Relaxed crystal structures

Tm3Mg2Al (Cmmm), relaxed in r2SCAN:
{"group": "Cmmm", "cell": {"a": 5.201, "b": 15.632, "c": 3.645}, "sites": [["Tm", "2a", 0, 0, 0], ["Tm", "4i", 0, 0.3419, 0], ["Mg", "4j", 0, 0.1725, 0.5], ["Al", "2c", 0.5, 0, 0.5]]}

MgGaAl (Pnma), relaxed in r2SCAN:
{"group": "Pnma", "cell": {"a": 6.94, "b": 4.051, "c": 7.8}, "sites": [["Mg", "4c", 0.0338, 0.25, 0.1659], ["Ga", "4c", 0.2599, 0.25, 0.8704], ["Al", "4c", 0.1361, 0.25, 0.5578]]}

Y6Mg5Sn (Cmmm), relaxed in r2SCAN:
{"group": "Cmmm", "cell": {"a": 5.368, "b": 16.14, "c": 7.534}, "sites": [["Y", "4k", 0, 0, 0.2525], ["Y", "8n", 0, 0.3339, 0.2493], ["Mg", "2b", 0.5, 0, 0], ["Mg", "4i", 0, 0.166, 0], ["Mg", "4j", 0, 0.173, 0.5], ["Sn", "2c", 0.5, 0, 0.5]]}

Tm3Mg2Al (P4/mmm), relaxed in r2SCAN:
{"group": "P4/mmm", "cell": {"a": 3.655, "c": 11.115}, "sites": [["Tm", "2g", 0, 0, 0.1542], ["Tm", "1b", 0, 0, 0.5], ["Mg", "2h", 0.5, 0.5, 0.3284], ["Al", "1c", 0.5, 0.5, 0]]}

Tm3Mg2Al (P-3m1), relaxed in r2SCAN:
{"group": "P-3m1", "cell": {"a": 5.178, "c": 6.356}, "sites": [["Tm", "1b", 0, 0, 0.5], ["Tm", "2d", "1/3", "2/3", 0.1567], ["Mg", "2d", "1/3", "2/3", 0.6546], ["Al", "1a", 0, 0, 0]]}
